Relaxed crystal structures

AgP2 (P21/c), relaxed in PBE:
{"group": "P2_1/c", "cell": {"a": 6.24, "b": 5.115, "c": 7.893, "beta": 113.27}, "sites": [["Ag", "4e", 0.1456, 0.0471, 0.4037], ["P", "4e", 0.275, 0.7313, 0.7], ["P", "4e", 0.4108, 0.0944, 0.0841]]}

PrP2 (P21/c), relaxed in PBE:
{"group": "P2_1/c", "cell": {"a": 4.057, "b": 6.626, "c": 10.247, "beta": 105.52}, "sites": [["Pr", "4e", 0.4196, 0.317, 0.1418], ["P", "4e", 0.9643, 0.663, 0.1625], ["P", "4e", 0.1966, 0.8792, 0.0458]]}

PrOS (Cmce), relaxed in PBE:
{"group": "Cmce", "cell": {"a": 13.176, "b": 5.923, "c": 5.915}, "sites": [["Pr", "8d", 0.1614, 0, 0], ["O", "8e", 0.25, 0.2445, 0.25], ["S", "8f", 0, 0.1263, 0.6268]]}

YOS (I4/mmm), relaxed in PBE:
{"group": "I4/mmm", "cell": {"a": 3.84, "c": 14.67}, "sites": [["Y", "4e", 0, 0, 0.1713], ["O", "4d", 0, 0.5, 0.25], ["S", "4e", 0, 0, 0.428]]}

LaOSe (I4/mmm), relaxed in PBE:
{"group": "I4/mmm", "cell": {"a": 4.137, "c": 15.843}, "sites": [["La", "4e", 0, 0, 0.1722], ["O", "4d", 0, 0.5, 0.25], ["Se", "4e", 0, 0, 0.4246]]}

HfOS (P4/nmm), relaxed in PBE:
{"group": "P4/nmm", "origin": 2, "cell": {"a": 3.587, "c": 6.381}, "sites": [["Hf", "2c", 0.25, 0.25, 0.1969], ["O", "2a", 0.75, 0.25, 0], ["S", "2c", 0.25, 0.25, 0.6276]]}

LaTeCl (P4/nmm), relaxed in PBE:
{"group": "P4/nmm", "origin": 2, "cell": {"a": 4.559, "c": 8.338}, "sites": [["La", "2c", 0.25, 0.25, 0.2408], ["Te", "2c", 0.25, 0.25, 0.6371], ["Cl", "2a", 0.75, 0.25, 0]]}

LaTeCl (Pnma), relaxed in PBE:
{"group": "Pnma", "cell": {"a": 8.019, "b": 4.537, "c": 9.482}, "sites": [["La", "4c", 0.2625, 0.25, 0.1316], ["Cl", "4c", 0.1355, 0.25, 0.4403], ["Te", "4c", 0.0377, 0.25, 0.8322]]}

LaOS (I4/mmm), relaxed in PBE:
{"group": "I4/mmm", "cell": {"a": 4.065, "c": 15.113}, "sites": [["La", "4e", 0, 0, 0.1668], ["O", "4d", 0, 0.5, 0.25], ["S", "4e", 0, 0, 0.4301]]}

LaSCl (Pnma), relaxed in PBE:
{"group": "Pnma", "cell": {"a": 7.459, "b": 4.319, "c": 9.026}, "sites": [["La", "4c", 0.2234, 0.25, 0.1233], ["S", "4c", 0.0352, 0.25, 0.832], ["Cl", "4c", 0.1328, 0.25, 0.4358]]}
